Relaxed structures: Pna21 ZnSiN2(100) on Fm-3m SrO(100)

3 cells of ZnSiN2(100) on 7 of SrO(100), with [011] along [01-3]; the film is strained by +1.8% and −3.0% in the plane and +0.5% along its normal. The learned potential PET-MAD placed the film on the substrate, for up to three pairs of terminations. DFT then relaxed up to 6 Å on each side of the interface, with the rest of the substrate held and the rest of the film rigid, and the same atoms of each slab alone.

The interface (84 N, 49 O, 42 Si, 49 Sr and 42 Zn atoms), relaxed in r2SCAN+rVV10:
266
Lattice="3.6408 7.2816 0 -10.9224 3.6408 0 0 0 48" pbc="T T F"
Sr 0 0 6.637
Sr -7.282 3.641 6.637
Sr -3.641 3.641 6.637
Sr 0 3.641 6.637
Sr -7.282 7.282 6.637
Sr -3.641 7.282 6.637
Sr 0 7.282 6.637
O -1.821 1.816 6.708
O -9.103 5.457 6.708
O -5.462 5.457 6.708
O -1.821 5.457 6.708
O 1.819 5.457 6.708
O -5.462 9.098 6.708
O -1.822 9.098 6.708
O -0.001 0.001 9.188
Sr -5.461 1.822 9.187
Sr -1.82 1.822 9.187
O -7.283 3.642 9.188
O -3.642 3.642 9.188
O -0.001 3.642 9.188
Sr -9.102 5.463 9.187
Sr -5.461 5.463 9.187
Sr -1.82 5.463 9.187
Sr 1.821 5.463 9.187
O -7.283 7.283 9.188
O -3.642 7.283 9.188
O -0.001 7.283 9.188
Sr -5.461 9.104 9.187
Sr 0 0 11.768
O -5.461 1.82 11.768
O -1.82 1.82 11.768
Sr -7.282 3.641 11.768
Sr -3.641 3.641 11.768
Sr 0 3.641 11.768
O -9.102 5.461 11.768
O -5.461 5.461 11.768
O -1.82 5.461 11.768
O 1.82 5.461 11.768
Sr -7.282 7.282 11.768
Sr -3.641 7.282 11.768
Sr 0 7.282 11.768
O -5.461 9.102 11.768
O 0 0 14.343
Sr -5.461 1.82 14.343
Sr -1.82 1.82 14.343
O -7.282 3.641 14.343
O -3.641 3.641 14.343
O 0 3.641 14.343
Sr -9.102 5.461 14.343
Sr -5.461 5.461 14.343
Sr -1.82 5.461 14.343
Sr 1.82 5.461 14.343
O -7.282 7.282 14.343
O -3.641 7.282 14.343
O 0 7.282 14.343
Sr -5.461 9.102 14.343
Sr 0 0 16.917
O -5.461 1.82 16.917
O -1.82 1.82 16.917
Sr -7.282 3.641 16.917
Sr -3.641 3.641 16.917
Sr 0 3.641 16.917
O -9.102 5.461 16.917
O -5.461 5.461 16.917
O -1.82 5.461 16.917
O 1.82 5.461 16.917
Sr -7.282 7.282 16.917
Sr -3.641 7.282 16.917
Sr 0 7.282 16.917
O -5.461 9.102 16.917
Sr -9.085 5.498 19.441
Sr -5.46 5.472 19.414
O -3.642 7.285 19.421
Sr -1.797 9.08 19.425
Sr -1.852 1.799 19.47
O -3.617 3.57 19.458
O -7.324 3.714 19.458
Sr -1.824 5.394 19.483
O -7.333 7.31 19.532
O 0.049 7.255 19.545
Sr -5.456 9.148 19.476
O 0.017 3.559 19.641
O -0.013 0.077 19.651
Sr 1.812 5.465 19.671
O -1.987 5.326 21.838
O -5.433 5.542 21.751
O -1.876 9.061 21.767
Sr -3.624 7.271 21.891
O -5.303 9.231 21.874
Sr -7.094 3.635 22.05
Sr -3.887 3.681 22.178
Sr -6.97 7.385 22.237
O 1.795 5.455 22.298
Sr -0.335 7.164 22.291
Sr -0.064 3.753 22.416
Sr -7.16 10.818 22.369
O -2.438 1.671 23.019
O -8.849 5.886 23.036
N -5.769 3.59 24.439
Zn 2.058 5.445 24.402
N -6.97 9.672 24.549
Si -2.115 1.304 24.6
N -0.728 4.828 24.568
Si -8.339 5.94 24.621
N -0.428 1.446 24.733
N -6.641 6.279 24.678
N -1.735 7.491 24.715
Zn -2.515 4.283 24.935
Zn -7.532 2.972 24.966
Si -3.297 7.181 25.14
N -3.926 5.64 25.22
N 0.957 7.013 25.184
Si -5.628 5.061 25.3
Zn -4.91 2.1 25.357
Si -10.417 3.826 25.436
N -8.754 4.421 25.375
Si -0.621 6.303 25.39
Zn -6.271 8.099 25.424
Zn -0.03 3.233 25.541
N -2.934 2.468 25.627
N -9.006 7.263 25.566
N -4.224 8.448 25.708
N -10.86 3.661 27.137
N -5.976 4.873 27.06
N -1.131 6.11 27.097
Zn 1.723 6.938 27.136
Si -8.571 7.556 27.244
Si -2.496 2.681 27.311
Zn -7.99 4.543 27.253
N -5.728 2.07 27.372
N -0.872 3.287 27.414
Zn -3.113 5.688 27.354
N -6.935 8.131 27.39
Si -3.724 8.781 27.378
N 1.317 5.115 27.939
Si -5.273 3.617 28.034
N -3.544 3.878 27.981
N -4.768 9.967 28.002
Zn 0.233 1.765 28.119
Si -0.391 4.831 28.05
Zn -5.874 6.61 28.091
Zn -0.976 7.857 28.114
Si -6.493 9.671 28.055
N -2.707 1.223 28.236
N -8.779 6.108 28.237
N -3.929 7.289 28.25
N -5.745 3.667 29.728
N -0.891 4.88 29.728
N -6.959 9.735 29.728
Si -2.221 1.181 29.917
Zn -7.668 2.984 29.859
Zn -2.813 4.198 29.859
Zn 2.041 5.412 29.859
Si -8.289 6.036 29.917
Si -3.434 7.249 29.917
N -0.503 1.461 29.995
N -6.571 6.315 29.995
N -1.716 7.529 29.995
N -8.75 4.5 30.595
N -3.896 5.714 30.595
N 0.959 6.927 30.595
Zn -4.966 2.085 30.744
Zn -0.112 3.298 30.744
Si -10.395 3.911 30.681
Si -5.54 5.124 30.681
Si -0.686 6.338 30.681
Zn -6.18 8.153 30.744
N -2.962 2.428 30.881
N -9.03 7.282 30.881
N -4.175 8.496 30.881
N -10.85 3.641 32.348
N -5.995 4.855 32.348
N -1.141 6.068 32.348
Si -2.507 2.698 32.548
Zn -8 4.512 32.486
Zn -3.145 5.726 32.486
Zn 1.709 6.939 32.486
Si -8.575 7.553 32.548
Si -3.721 8.766 32.548
N -5.717 2.073 32.633
N -0.863 3.286 32.633
N -6.931 8.141 32.633
N -3.536 3.89 33.234
N 1.319 5.103 33.234
N -4.749 9.958 33.234
Si -5.253 3.608 33.311
Si -0.399 4.821 33.311
Si -6.467 9.676 33.311
Zn 0.221 1.77 33.37
Zn -5.847 6.624 33.37
Zn -0.993 7.838 33.37
N -2.712 1.239 33.499
N -8.78 6.094 33.499
N -3.925 7.308 33.499
N -5.745 3.667 34.984
N -0.891 4.88 34.984
N -6.959 9.735 34.984
Zn -7.668 2.984 35.115
Zn -2.813 4.198 35.115
Zn 2.041 5.412 35.115
Si -2.221 1.181 35.173
Si -8.289 6.036 35.173
Si -3.434 7.249 35.173
N -0.503 1.461 35.251
N -6.571 6.315 35.251
N -1.716 7.529 35.251
Si -10.395 3.911 35.937
N -8.75 4.5 35.851
Si -5.54 5.124 35.937
N -3.896 5.714 35.851
Si -0.686 6.338 35.937
N 0.959 6.927 35.851
Zn -4.966 2.085 35.999
Zn -0.112 3.298 35.999
Zn -6.18 8.153 35.999
N -2.962 2.428 36.137
N -9.03 7.282 36.137
N -4.175 8.496 36.137
N -10.855 3.65 37.608
N -6 4.863 37.608
N -1.146 6.077 37.608
Si -2.526 2.689 37.814
Zn -8.002 4.503 37.755
Zn -3.148 5.717 37.755
Zn 1.707 6.93 37.755
Si -8.594 7.543 37.814
Si -3.74 8.757 37.814
N -5.731 2.07 37.884
N -0.877 3.283 37.884
N -6.945 8.138 37.884
Si -5.243 3.597 38.526
N -3.549 3.889 38.476
Si -0.389 4.81 38.526
N 1.306 5.103 38.476
Si -6.457 9.665 38.526
N -4.762 9.957 38.476
Zn 0.243 1.806 38.55
Zn -5.825 6.66 38.55
Zn -0.97 7.873 38.55
N -2.685 1.222 38.749
N -8.753 6.076 38.749
N -3.898 7.29 38.749
N -5.779 3.665 40.224
N -0.925 4.879 40.224
N -6.993 9.733 40.224
Si -2.278 1.246 40.502
Zn -7.653 2.95 40.527
Zn -2.799 4.164 40.527
Zn 2.055 5.378 40.527
Si -8.346 6.101 40.502
Si -3.492 7.314 40.502
N -0.538 1.514 40.574
N -6.606 6.369 40.574
N -1.752 7.582 40.574
Si -10.283 4.005 40.793
Si -5.429 5.218 40.793
Si -0.574 6.432 40.793
N -8.746 4.497 41.045
N -3.891 5.711 41.045
N 0.963 6.924 41.045
Zn -4.829 2.117 41.145
Zn 0.025 3.331 41.145
Zn -6.043 8.185 41.145
N -3.001 2.47 41.377
N -9.069 7.324 41.377
N -4.215 8.538 41.377

The strained slab of Pna21 ZnSiN2(100) alone (84 N, 42 Si and 42 Zn atoms), relaxed in r2SCAN+rVV10:
168
Lattice="3.6408 7.2816 0 -10.9224 3.6408 0 0 0 30.24" pbc="T T F"
N -5.714 3.589 6.67
N -0.86 4.803 6.67
N -6.928 9.657 6.67
N -0.52 1.434 6.943
Zn -7.499 3.015 6.906
Zn -2.644 4.229 6.906
Zn 2.21 5.442 6.906
N -6.588 6.289 6.943
N -1.734 7.502 6.943
Si -2.101 1.133 7.223
Si -8.169 5.987 7.223
Si -3.314 7.201 7.223
Zn -4.959 2.068 7.54
Zn -0.104 3.281 7.54
Si -10.42 3.808 7.516
N -8.77 4.445 7.468
Si -5.566 5.021 7.516
N -3.916 5.659 7.468
Si -0.712 6.235 7.516
N 0.938 6.873 7.468
Zn -6.172 8.136 7.541
N -2.987 2.43 7.829
N -9.055 7.284 7.829
N -4.2 8.498 7.829
N -10.842 3.661 9.275
N -5.988 4.874 9.275
N -1.133 6.088 9.275
Si -2.503 2.712 9.518
Zn -7.971 4.486 9.48
Zn -3.116 5.699 9.48
Zn 1.738 6.913 9.48
Si -8.571 7.567 9.518
Si -3.717 8.78 9.518
N -5.728 2.064 9.578
N -0.874 3.278 9.578
N -6.942 8.132 9.578
Si -5.276 3.607 10.229
N -3.554 3.892 10.172
Si -0.421 4.821 10.229
N 1.3 5.105 10.172
Si -6.489 9.675 10.229
N -4.768 9.96 10.172
Zn 0.216 1.763 10.282
Zn -5.852 6.618 10.282
Zn -0.998 7.831 10.282
N -2.716 1.232 10.425
N -8.783 6.087 10.425
N -3.929 7.3 10.425
N -5.749 3.666 11.915
N -0.895 4.879 11.915
N -6.963 9.733 11.915
Zn -7.672 2.983 12.046
Zn -2.817 4.196 12.046
Zn 2.037 5.41 12.046
Si -2.224 1.18 12.104
Si -8.292 6.034 12.104
Si -3.438 7.248 12.104
N -0.506 1.46 12.183
N -6.574 6.314 12.183
N -1.72 7.528 12.183
N -8.754 4.498 12.782
N -3.9 5.712 12.782
N 0.955 6.926 12.782
Zn -4.97 2.083 12.931
Zn -0.116 3.297 12.931
Si -10.399 3.909 12.868
Si -5.544 5.123 12.868
Si -0.69 6.336 12.868
Zn -6.184 8.151 12.931
N -2.966 2.426 13.069
N -9.034 7.281 13.069
N -4.179 8.494 13.069
N -10.854 3.64 14.535
N -5.999 4.853 14.535
N -1.145 6.067 14.535
Si -2.511 2.697 14.735
Zn -8.004 4.511 14.673
Zn -3.149 5.724 14.673
Zn 1.705 6.938 14.673
Si -8.579 7.551 14.735
Si -3.725 8.764 14.735
N -5.721 2.071 14.82
N -0.867 3.285 14.82
N -6.935 8.139 14.82
N -3.539 3.888 15.422
N 1.315 5.102 15.422
N -4.753 9.956 15.422
Si -5.257 3.606 15.498
Si -0.403 4.82 15.498
Si -6.471 9.674 15.498
Zn 0.217 1.768 15.557
Zn -5.851 6.623 15.557
Zn -0.997 7.837 15.557
N -2.716 1.238 15.687
N -8.784 6.092 15.687
N -3.929 7.306 15.687
N -5.749 3.666 17.171
N -0.895 4.879 17.171
N -6.963 9.733 17.171
Zn -7.672 2.983 17.302
Zn -2.817 4.196 17.302
Zn 2.037 5.41 17.302
Si -2.224 1.18 17.36
N -0.506 1.46 17.438
Si -8.292 6.034 17.36
N -6.574 6.314 17.438
Si -3.438 7.248 17.36
N -1.72 7.528 17.438
N -8.754 4.498 18.038
N -3.9 5.712 18.038
N 0.955 6.926 18.038
Si -10.399 3.909 18.124
Si -5.544 5.123 18.124
Si -0.69 6.336 18.124
Zn -4.97 2.083 18.187
Zn -0.116 3.297 18.187
Zn -6.184 8.151 18.187
N -2.966 2.426 18.325
N -9.034 7.281 18.325
N -4.179 8.494 18.325
N -10.859 3.648 19.795
N -6.004 4.862 19.795
N -1.15 6.075 19.795
Zn -8.006 4.502 19.942
Zn -3.152 5.715 19.942
Zn 1.703 6.929 19.942
Si -2.53 2.687 20.001
Si -8.598 7.542 20.001
Si -3.744 8.755 20.001
N -5.735 2.068 20.071
N -0.881 3.282 20.071
N -6.949 8.136 20.071
Zn 0.24 1.804 20.738
Si -5.247 3.595 20.713
N -3.553 3.888 20.663
Si -0.393 4.809 20.713
N 1.302 5.102 20.663
Zn -5.828 6.658 20.738
Zn -0.974 7.872 20.738
Si -6.461 9.663 20.713
N -4.766 9.956 20.663
N -2.688 1.22 20.937
N -8.756 6.075 20.937
N -3.902 7.288 20.937
N -5.783 3.664 22.411
N -0.929 4.878 22.411
N -6.997 9.732 22.411
Si -2.282 1.245 22.69
Zn -7.657 2.949 22.715
Zn -2.803 4.162 22.715
Zn 2.051 5.376 22.715
Si -8.35 6.099 22.69
Si -3.495 7.313 22.69
N -0.542 1.513 22.761
N -6.61 6.367 22.761
N -1.756 7.581 22.761
Si -10.287 4.003 22.98
Si -5.433 5.217 22.98
Si -0.578 6.43 22.98
N -8.749 4.496 23.232
N -3.895 5.709 23.232
N 0.959 6.923 23.232
Zn -4.833 2.116 23.333
Zn 0.021 3.329 23.333
Zn -6.047 8.184 23.333
N -3.005 2.468 23.564
N -9.073 7.323 23.564
N -4.219 8.536 23.564
